Relaxed point defects in La3VO7 (P63)

Each is one defect in a periodic cell, named by the atoms that it adds and removes. Nearby atoms may have rearranged, and its site needn't be the most stable one. Unless it was free, the lattice is the bulk crystal's, which may come from another functional.

Ca in place of one La atom (CaLa17O42V6, charge +1), loosely relaxed in r2SCAN:
66
Lattice="8.7881 0 -4.9207 -4.3941 7.6108 -4.9207 4.3941 7.6108 4.9207" pbc="T T T"
O 4.965 8.615 -8.473
O 3.474 8.298 -8.42
La 4.965 5.014 -6.091
O 6.288 6.999 -6.059
La 2.081 8.487 -6.085
La 6.199 9.365 -6.069
O 2.93 6.267 -6.037
O 3.975 9.701 -5.814
O 8.77 5.117 -4.814
O 0.009 5.184 -4.789
O 8.48 8.606 -4.758
O 4.432 12.667 -4.786
O 5.944 2.974 -4.663
O 3.244 3.525 -4.734
O 1.405 10.631 -4.73
O 7.555 11.178 -4.726
O -0.586 8.614 -4.576
V 8.781 10.151 -4.062
V 4.424 2.491 -4.006
V -0.105 10.17 -4.027
Ca 8.157 2.97 -3.868
La 2.461 5.852 -3.69
La -1.967 6.709 -3.681
La 6.909 6.82 -3.667
La 6.927 13.4 -3.708
O 4.838 5.622 -3.587
O 2.417 8.238 -3.641
O 5.906 8.993 -3.589
La 3.817 10.246 -3.569
O 9.208 13.125 -3.568
O 4.43 2.473 -2.291
O 9.963 3.99 -2.349
O 1.192 4.079 -2.325
O -1.501 4.593 -2.328
O 7.281 4.562 -2.279
O 0.269 6.649 -2.3
O 9.112 6.576 -2.283
O 8.828 10.116 -2.335
O -0.121 10.222 -2.313
O 2.964 12.273 -2.27
O 4.811 14.326 -2.336
O 5.621 11.704 -2.237
V 8.796 5.022 -1.592
V -0.004 5.099 -1.62
V 4.462 12.802 -1.589
La 1.813 1.737 -1.272
O -0.469 2.08 -1.297
La 10.769 8.442 -1.301
La 0.553 12.635 -1.29
La 4.951 5.047 -1.22
La 1.869 8.387 -1.227
La 6.361 9.374 -1.23
O 3.973 9.568 -1.151
O 2.879 6.26 -1.137
O 11.702 6.265 -1.102
O 6.34 7.005 -1.126
O 1.896 14.594 -1.123
O 1.476 10.66 0.123
O 3.066 3.553 0.182
O 8.632 8.524 0.234
La 2.426 5.834 1.212
La 6.925 6.821 1.216
La 3.827 10.222 1.174
O 4.82 5.605 1.298
O 2.455 8.245 1.315
O 5.933 8.982 1.321

Ca in place of one La atom (CaLa17O42V6, charge +2, atomic moments summing to 0.8 μB), loosely relaxed in r2SCAN:
66
Lattice="8.7881 0 -4.9207 -4.3941 7.6108 -4.9207 4.3941 7.6108 4.9207" pbc="T T T"
O 3.609 8.277 -8.464
O 4.926 8.561 -8.525
La 4.978 5.047 -6.119
O 2.923 6.304 -6.076
O 6.304 7.05 -6.108
La 1.96 8.49 -5.981
La 6.215 9.394 -5.991
O 3.924 9.646 -5.85
O 3.255 3.535 -4.761
O 8.798 5.146 -4.816
O -0.002 5.172 -4.78
O 4.423 12.628 -4.788
O 5.961 2.964 -4.653
O 8.492 8.62 -4.737
O 1.378 10.657 -4.694
O 7.559 11.186 -4.708
O -0.573 8.637 -4.572
V 8.802 10.168 -4.052
V 4.423 2.499 -4.023
V -0.137 10.203 -3.999
Ca 8.161 3.06 -3.901
La 2.486 5.832 -3.708
La -1.873 6.672 -3.688
La 6.923 6.818 -3.666
La 6.892 13.329 -3.686
O 4.847 5.643 -3.613
O 2.398 8.233 -3.642
O 5.886 8.998 -3.603
La 3.788 10.249 -3.577
O 9.225 13.158 -3.574
O 9.947 3.973 -2.352
O 1.222 4.067 -2.35
O 4.416 2.475 -2.301
O -1.468 4.579 -2.312
O 7.277 4.576 -2.292
O 0.304 6.627 -2.315
O 9.116 6.575 -2.278
O 8.839 10.14 -2.328
O -0.179 10.243 -2.288
O 2.931 12.273 -2.261
O 4.784 14.313 -2.333
O 5.586 11.697 -2.238
V 8.79 5.023 -1.597
V 0.038 5.084 -1.62
V 4.428 12.793 -1.582
La 1.876 1.77 -1.34
La 10.733 8.47 -1.343
La 0.534 12.666 -1.27
O -0.434 2.068 -1.24
La 4.95 5.06 -1.234
La 1.875 8.395 -1.229
La 6.345 9.386 -1.233
O 3.964 9.575 -1.156
O 2.879 6.262 -1.146
O 6.341 7.015 -1.144
O 1.898 14.613 -1.093
O 11.683 6.311 -1.039
O 1.486 10.682 0.126
O 3.036 3.565 0.183
O 8.635 8.531 0.227
La 2.419 5.834 1.204
La 6.919 6.805 1.185
La 3.838 10.213 1.161
O 4.8 5.627 1.305
O 2.455 8.253 1.309
O 5.939 8.976 1.291

Ca in place of one La atom (CaLa35O84V12, charge -1), relaxed in r2SCAN:
132
Lattice="8.7881 0 -9.8414 -4.3941 7.6108 -9.8414 4.3941 7.6108 9.8414" pbc="T T T"
La 2.448 5.879 -13.545
La 6.882 6.826 -13.542
La 3.849 10.179 -13.53
O 4.808 5.638 -13.435
O 2.471 8.245 -13.414
O 5.906 8.966 -13.409
O 7.289 4.571 -12.131
O 0.293 6.626 -12.124
O 5.591 11.661 -12.119
La 4.947 5.048 -11.074
La 1.9 8.418 -11.069
La 6.334 9.364 -11.063
O 2.889 6.261 -10.967
O 6.317 6.985 -10.961
O 3.976 9.596 -10.951
O 3.201 3.575 -9.675
O 0.006 5.063 -9.711
O 8.801 5.131 -9.718
O -0.277 8.596 -9.665
O 8.494 8.589 -9.666
O 1.499 10.674 -9.669
O 7.592 11.165 -9.667
O 4.393 12.684 -9.696
O 5.891 3.067 -9.644
V 4.402 2.55 -8.967
V 0.01 10.147 -8.972
V 8.789 10.14 -8.969
Ca 8.216 2.558 -8.613
La 2.456 5.851 -8.609
La -1.909 6.821 -8.611
La 6.898 6.788 -8.603
La 3.843 10.175 -8.603
La 6.851 13.468 -8.601
O 6.857 0.593 -8.52
O 4.81 5.636 -8.508
O 2.471 8.237 -8.5
O -2.882 8.94 -8.525
O 5.901 8.961 -8.498
O 9.214 13.219 -8.511
O 0.015 10.154 -7.251
O 4.383 2.549 -7.241
O 1.197 4.043 -7.21
O 7.276 4.516 -7.234
O 0.292 6.621 -7.211
O 9.071 6.58 -7.203
O 8.79 10.137 -7.246
O 5.588 11.657 -7.193
O 2.904 12.165 -7.198
V 8.769 5.01 -6.537
V -0.002 5.071 -6.514
V 4.392 12.692 -6.501
La 6.336 0.857 -6.212
La 4.955 5.039 -6.153
La -2.499 9.384 -6.212
La 9.341 12.66 -6.15
O -2.481 6.978 -6.057
La 1.895 8.408 -6.145
La 6.334 9.363 -6.148
O 7.291 13.881 -6.055
O 8.375 2.008 -6.006
O 2.889 6.251 -6.046
O 6.318 6.981 -6.045
O 3.97 9.589 -6.042
O 8.776 5.037 -4.806
O 0.001 5.072 -4.792
O -0.301 8.593 -4.766
O -1.207 11.181 -4.757
O 4.391 12.689 -4.778
O 4.111 0.986 -4.749
O 5.888 3.07 -4.744
O 3.204 3.567 -4.741
O 8.491 8.594 -4.744
O 1.478 10.662 -4.743
O 10.274 10.668 -4.747
O 7.59 11.175 -4.747
V -0.021 10.142 -4.06
V 4.403 2.533 -4.046
V 8.786 10.146 -4.047
La -0.566 2.56 -3.67
La 2.455 5.84 -3.684
La 11.237 5.861 -3.679
La 6.896 6.803 -3.688
La 3.837 10.169 -3.685
La 2.488 14.455 -3.663
O 1.493 1.368 -3.587
O 4.821 5.636 -3.585
O 2.473 8.23 -3.589
O 11.257 8.23 -3.594
O 5.898 8.963 -3.586
O 0.423 13.247 -3.589
O 4.408 2.538 -2.326
O 1.196 4.06 -2.282
O 7.3 4.559 -2.28
O 0.292 6.636 -2.307
O 9.085 6.628 -2.274
O -0.013 10.139 -2.336
O 8.788 10.156 -2.326
O 5.596 11.655 -2.292
O 2.909 12.159 -2.285
V -0.006 5.091 -1.59
V 8.79 5.079 -1.579
V 4.4 12.682 -1.591
La 1.861 1.786 -1.151
O -0.443 2.008 -1.159
La 4.951 5.053 -1.221
La 1.895 8.398 -1.228
La 10.738 8.431 -1.163
La 6.346 9.37 -1.226
La 0.555 12.656 -1.228
O 11.694 6.243 -1.131
O 2.894 6.256 -1.128
O 6.322 6.989 -1.123
O 3.974 9.584 -1.129
O 1.914 14.597 -1.132
O 3.211 3.572 0.174
O 8.495 8.61 0.178
O 1.49 10.658 0.168
La 2.437 5.832 1.24
La 6.892 6.817 1.239
La 3.835 10.162 1.239
O 4.82 5.639 1.336
O 2.46 8.226 1.332
O 5.892 8.968 1.333
O 1.206 4.027 2.599
O 9.077 6.629 2.644
O 2.904 12.155 2.634
La 4.952 5.056 3.705
La 1.896 8.394 3.698
La 6.33 9.379 3.707
O 2.899 6.255 3.791
O 6.319 6.997 3.796
O 3.963 9.585 3.784

Ca in place of one La atom (CaLa35O84V12, charge +3), loosely relaxed in r2SCAN:
132
Lattice="8.7881 0 -9.8414 -4.3941 7.6108 -9.8414 4.3941 7.6108 9.8414" pbc="T T T"
O 4.221 8.545 -17.456
O 5.776 9.035 -13.63
O 4.824 5.635 -13.455
La 2.453 5.794 -13.51
La 6.872 6.817 -13.538
O 2.439 8.203 -13.539
La 3.744 10.186 -13.303
O 7.293 4.6 -12.165
O 0.266 6.597 -12.132
O 5.572 11.652 -12.089
La 4.958 5.035 -11.075
O 2.875 6.227 -10.996
O 6.305 7.027 -11.02
La 1.799 8.326 -11.021
La 6.341 9.363 -11.042
O 3.892 9.54 -11.04
O 5.907 3.017 -9.677
O 3.214 3.516 -9.691
O -0.045 5.052 -9.718
O 8.763 5.124 -9.743
O 8.484 8.596 -9.673
O 1.391 10.603 -9.674
O 7.584 11.167 -9.681
O 4.418 12.701 -9.683
O -0.508 8.579 -9.579
V 4.416 2.501 -8.98
V -0.104 10.139 -8.962
V 8.796 10.142 -8.974
Ca 8.12 2.988 -8.926
O 4.835 5.604 -8.551
La 2.467 5.784 -8.614
La -1.886 6.644 -8.641
La 6.884 6.808 -8.612
O 2.415 8.188 -8.579
O 5.865 8.971 -8.589
La 3.795 10.14 -8.618
La 6.85 13.342 -8.643
O -3.405 8.799 -8.481
O 9.185 13.197 -8.494
O 7.354 0.76 -8.362
O 4.426 2.474 -7.256
O 8.773 10.132 -7.256
O 9.861 3.831 -7.17
O 1.194 4.015 -7.217
O 7.242 4.413 -7.202
O 9.063 6.501 -7.199
O 0.285 6.592 -7.234
O -0.126 10.13 -7.233
O 5.589 11.644 -7.217
O 2.914 12.162 -7.225
V 0.002 5.05 -6.52
V 8.727 4.955 -6.513
V 4.399 12.686 -6.534
La 4.955 5.023 -6.165
La 1.903 8.368 -6.171
La 6.324 9.357 -6.167
O 2.893 6.231 -6.09
O -2.457 7.046 -6.089
O 6.326 6.962 -6.103
La -2.294 9.38 -6.063
O 3.956 9.559 -6.121
La 9.336 12.658 -6.128
O 7.258 13.898 -6.056
La 6.108 0.693 -6.045
O 5.901 2.978 -4.779
O 3.203 3.554 -4.753
O 8.713 4.897 -4.791
O -0.014 5.076 -4.801
O 8.484 8.579 -4.771
O 1.524 10.679 -4.771
O 10.264 10.656 -4.773
O 7.586 11.17 -4.765
O 4.403 12.701 -4.818
O 4.067 0.975 -4.74
O -0.294 8.613 -4.747
O -1.159 11.162 -4.726
V 8.779 10.127 -4.071
V 4.387 2.533 -4.044
V 0.061 10.155 -4.039
La -0.574 2.608 -3.758
La 2.466 5.844 -3.709
La 11.219 5.824 -3.735
La 6.874 6.795 -3.704
La 3.836 10.144 -3.716
La 2.474 14.389 -3.708
O 1.49 1.347 -3.593
O 4.831 5.586 -3.609
O 2.46 8.229 -3.629
O 11.245 8.219 -3.627
O 5.889 8.945 -3.631
O 0.391 13.227 -3.593
O 4.398 2.517 -2.327
O 1.189 4.071 -2.329
O 9.088 6.635 -2.325
O 0.288 6.653 -2.335
O 0.017 10.135 -2.32
O 8.794 10.13 -2.347
O 5.567 11.63 -2.297
O 2.88 12.139 -2.316
O 7.302 4.567 -2.222
V 0.003 5.109 -1.636
V 8.8 5.116 -1.561
V 4.363 12.648 -1.604
La 1.816 1.726 -1.301
O -0.468 2.053 -1.27
La 10.725 8.44 -1.34
La 0.527 12.633 -1.266
La 4.925 5.047 -1.22
La 1.904 8.391 -1.233
La 6.327 9.352 -1.249
O 3.973 9.569 -1.151
O 2.874 6.229 -1.139
O 11.642 6.266 -1.078
O 6.319 6.979 -1.14
O 1.886 14.562 -1.123
O 3.05 3.51 0.205
O 8.627 8.525 0.214
O 1.494 10.667 0.175
La 2.412 5.817 1.225
La 6.882 6.798 1.207
La 3.836 10.131 1.221
O 4.792 5.58 1.306
O 2.443 8.195 1.314
O 5.925 8.949 1.302
O 9.121 6.642 2.6
O 2.892 12.154 2.63
La 4.948 5.046 3.665
La 1.879 8.381 3.667
La 6.323 9.353 3.671
O 3.956 9.562 3.745
O 2.854 6.192 3.769
O 6.324 6.971 3.774
